Relaxed point defects in ONdSCuLi2Se (Pmmn)

Each is one defect in a periodic cell, named by the atoms that it adds and removes. Nearby atoms may have rearranged, and its site needn't be the most stable one. Unless it was free, the lattice is the bulk crystal's, which may come from another functional.

N in place of one O atom (Cu16Li32NNd16O15S16Se16, charge +1), loosely relaxed in r2SCAN+rVV10:
112
Lattice="7.9779 -7.9926 0 -7.9779 -7.9926 0 0 0 -14.3421" pbc="T T T"
N 1.366 -13.348 -14.337
O -2.967 -13.002 -14.333
O -6.971 -8.997 -14.274
O 1.018 -9.022 -14.322
O 4.991 -8.995 -14.326
O -3.093 -8.883 -14.322
O -0.999 -7.002 -14.336
O 6.953 -7.044 -14.289
O 1.019 -5.012 -14.327
Nd 1.132 -11.082 -13.177
Nd -2.966 -10.994 -13.198
Nd -2.973 -3.001 -13.156
Nd 1.005 -7.022 -13.141
Nd 4.948 -7.002 -13.128
Nd -2.955 -6.911 -13.112
Nd 1.013 -3.039 -13.137
Nd 0.806 -15.122 -12.876
S -1.034 -8.987 -11.556
S -0.992 -13.011 -11.515
S -5.012 -8.967 -11.541
S 2.976 -9.011 -11.532
S -4.958 -4.982 -11.497
S -1.013 -5.02 -11.524
S 2.996 -4.994 -11.535
S -1.041 -1.047 -11.465
Cu 1.01 -12.97 -10.277
Cu -3.016 -8.989 -10.316
Cu 0.967 -9.005 -10.336
Cu 4.941 -9.003 -10.26
Cu -2.996 -4.994 -10.261
Cu 0.997 -5.021 -10.302
Cu 4.979 -4.99 -10.294
Li -4.985 -10.989 -10.155
Li -1.001 -10.983 -10.164
Cu 0.993 -1.041 -10.239
Li 2.994 -10.992 -10.122
Li -4.977 -6.984 -10.126
Li -1.007 -7.016 -10.132
Li 2.98 -7.002 -10.142
Li 6.942 -7.004 -10.084
Li -1.013 -3.04 -10.116
Se 0.994 -14.985 -8.699
Se -2.995 -10.985 -8.71
Se 0.986 -10.978 -8.7
Se 4.981 -10.993 -8.674
Se -2.992 -7.001 -8.686
Se 0.993 -6.999 -8.701
Se 4.964 -6.989 -8.686
Se 1 -3.018 -8.7
Li -2.994 -12.977 -7.194
Li 0.992 -12.979 -7.205
Li -4.982 -10.991 -7.15
Li -2.991 -8.995 -7.194
Li 0.99 -8.987 -7.196
Li 4.985 -8.989 -7.203
Li -2.991 -5 -7.194
Li 1.006 -5.003 -7.191
Li 1 -1.005 -7.211
Li -1.001 -14.976 -7.139
Li -1.004 -10.981 -7.149
Li 2.984 -10.982 -7.141
Li -4.987 -6.995 -7.14
Li -0.996 -6.998 -7.143
Li 2.984 -6.976 -7.139
Li -0.997 -3.002 -7.143
Se -1 -12.974 -5.651
Se -4.982 -8.998 -5.652
Se 2.991 -8.969 -5.651
Se -0.994 -0.998 -5.675
Se 2.991 -12.984 -5.645
Se -1.002 -8.989 -5.634
Se -0.981 -5.002 -5.645
Se 3.001 -4.978 -5.629
Li -2.975 -12.96 -4.184
Li 0.985 -12.998 -4.218
Li -2.996 -8.987 -4.184
Li 0.996 -8.98 -4.202
Li 5.005 -8.947 -4.229
Li -2.964 -4.991 -4.241
Li 1.008 -4.992 -4.194
Li 0.991 -1.004 -4.232
Cu 3.006 -10.941 -4.113
Cu -5.001 -7.01 -4.075
Cu 6.983 -6.995 -4.07
Cu -0.954 -2.989 -4.087
Cu -4.962 -10.966 -4.011
Cu -0.99 -10.984 -4.017
Cu -1.011 -7.002 -4.026
Cu 2.995 -6.969 -4.045
S -7 -7.027 -2.853
S -2.945 -2.949 -2.875
S -2.975 -10.966 -2.781
S 1.026 -10.99 -2.826
S -3.028 -6.975 -2.801
S 0.991 -6.996 -2.809
S 5.002 -6.978 -2.817
S 1.013 -2.981 -2.809
Nd 3.139 -12.807 -1.46
Nd -0.917 -13.113 -1.179
Nd -5.079 -8.986 -1.204
Nd 3.005 -8.953 -1.219
Nd -0.952 -5.009 -1.201
Nd 3.02 -4.994 -1.203
Nd -0.996 -1.014 -1.184
Nd -0.986 -9.017 -1.148
O 3.05 -10.962 -0.085
O -0.901 -11.085 -0.018
O -4.979 -10.972 -0.043
O 2.991 -6.99 -0.018
O -5.54 -6.479 -0.027
O -2.985 -5.014 -0.031
O -0.982 -3.013 -0.014
